Relaxed surfaces of Si2B2O7 (Pmn21)

Miller indices refer to the conventional cell with roughly a = 11.7 Å, b = 4.5 Å, c = 4.3 Å. A slab's termination, or an adsorbate's site, needn't be the most stable one. Unless it was free, the lattice is the bulk crystal's, which may come from another functional.

A (010) slab (12 B, 42 O and 12 Si atoms), relaxed in r2SCAN:
66
Lattice="4.366 0 0 0 11.8923 0 0 0 26.8971" pbc="T T F"
O 3.67 3.294 7.023
O 3.67 8.599 7.023
O 1.615 4.289 7.265
O 1.615 7.604 7.265
B 2.367 3.171 7.375
B 2.367 8.721 7.375
O 4.009 5.946 7.606
Si 0.119 4.433 7.848
Si 0.119 7.459 7.848
O 1.889 2.021 7.968
O 1.889 9.872 7.968
Si 2.303 1.526 9.444
O 0.015 4.106 9.428
O 0.015 7.786 9.428
Si 2.303 10.366 9.444
O 1.889 0 9.671
O 3.85 1.765 9.781
O 3.85 10.127 9.781
B 0.064 2.967 10.247
B 0.064 8.925 10.247
O 1.561 2.583 10.531
O 1.561 9.31 10.531
O 3.749 3.327 11.596
O 3.749 8.566 11.596
B 2.236 3.016 11.852
B 2.236 8.876 11.852
O 1.687 4.252 12.229
O 1.687 7.64 12.229
O 4.056 5.946 12.384
Si 0.148 4.434 12.643
Si 0.148 7.458 12.643
O 2.06 1.933 12.741
O 2.06 9.96 12.741
O 4.243 4.014 14.156
O 4.243 7.879 14.156
Si 2.331 1.512 14.254
Si 2.331 10.38 14.254
O 1.873 0 14.513
O 3.87 1.694 14.668
O 3.87 10.198 14.668
B 0.053 2.93 15.045
B 0.053 8.962 15.045
O 1.566 2.619 15.301
O 1.566 9.273 15.301
O 3.744 3.364 16.366
O 3.744 8.529 16.366
B 2.247 2.979 16.65
B 2.247 8.914 16.65
O 1.667 4.181 17.116
O 1.667 7.711 17.116
O 4.072 5.946 17.226
O 2.198 1.84 17.469
Si 0.12 4.42 17.453
Si 0.12 7.472 17.453
O 2.198 10.052 17.469
O 4.072 3.926 18.929
O 4.072 7.967 18.929
Si 2.302 1.513 19.049
Si 2.302 10.38 19.049
O 1.826 0 19.291
B 0.184 2.775 19.522
B 0.184 9.117 19.522
O 3.798 1.657 19.632
O 3.798 10.235 19.632
O 1.487 2.653 19.874
O 1.487 9.24 19.874
